Relaxed surfaces of Bi2Se3 (Pnma)

Miller indices refer to the conventional cell with roughly a = 11.8 Å, b = 4.1 Å, c = 11.6 Å. A slab's termination, or an adsorbate's site, needn't be the most stable one. Unless it was free, the lattice is the bulk crystal's, which may come from another functional.

A (301) slab (24 Bi and 36 Se atoms), relaxed in r2SCAN+rVV10 with the first 28 atoms held:
60
Lattice="4.1206 0 0 0 36.6323 0 0 0 28.3707" pbc="T T F"
Bi 1.03 12.488 11.822
Bi 3.09 26.245 12.025
Se 1.03 24.275 12.116
Bi 3.09 8.771 12.316
Bi 1.03 20.05 12.286
Se 3.09 4.545 12.486
Bi 1.03 2.575 12.577
Bi 3.09 16.333 12.78
Se 3.09 0.306 13.08
Bi 1.03 34.534 13.111
Se 3.09 13.34 13.52
Se 1.03 10.264 13.603
Se 3.09 32.815 13.92
Se 3.09 21.525 14.083
Se 1.03 18.204 14.288
Se 1.03 6.914 14.45
Se 3.09 29.465 14.767
Se 1.03 26.389 14.851
Se 1.03 2.791 15.291
Bi 3.09 5.195 15.26
Bi 1.03 23.397 15.591
Bi 3.09 0.522 15.794
Se 1.03 35.184 15.885
Bi 3.09 19.68 16.084
Bi 1.03 30.958 16.055
Bi 1.03 13.484 16.346
Se 3.09 15.454 16.255
Bi 3.09 27.241 16.548
Se 3.09 7.111 7.375
Bi 1.03 8.626 8.569
Se 3.09 30.299 8.654
Bi 1.03 28.367 8.967
Se 1.03 3.209 9.344
Se 3.09 26.085 9.324
Bi 1.03 23.581 9.487
Bi 3.09 5.066 9.574
Se 3.09 21.806 9.805
Se 3.09 10.467 10.205
Se 1.03 32.856 10.601
Se 1.03 7.101 10.767
Se 3.09 18.535 11.042
Se 1.03 15.427 11.093
Bi 3.09 31.123 11.349
Se 1.03 28.563 11.629
Se 3.09 11.166 16.742
Bi 1.03 8.606 17.022
Se 1.03 21.194 17.329
Se 3.09 24.302 17.278
Se 3.09 32.628 17.604
Se 3.09 6.873 17.77
Se 1.03 29.262 18.166
Se 1.03 17.923 18.566
Bi 1.03 34.663 18.797
Bi 3.09 16.148 18.884
Se 1.03 13.644 19.046
Se 3.09 36.52 19.027
Bi 3.09 11.362 19.404
Se 1.03 9.43 19.717
Bi 3.09 31.103 19.801
Se 1.03 32.618 20.995
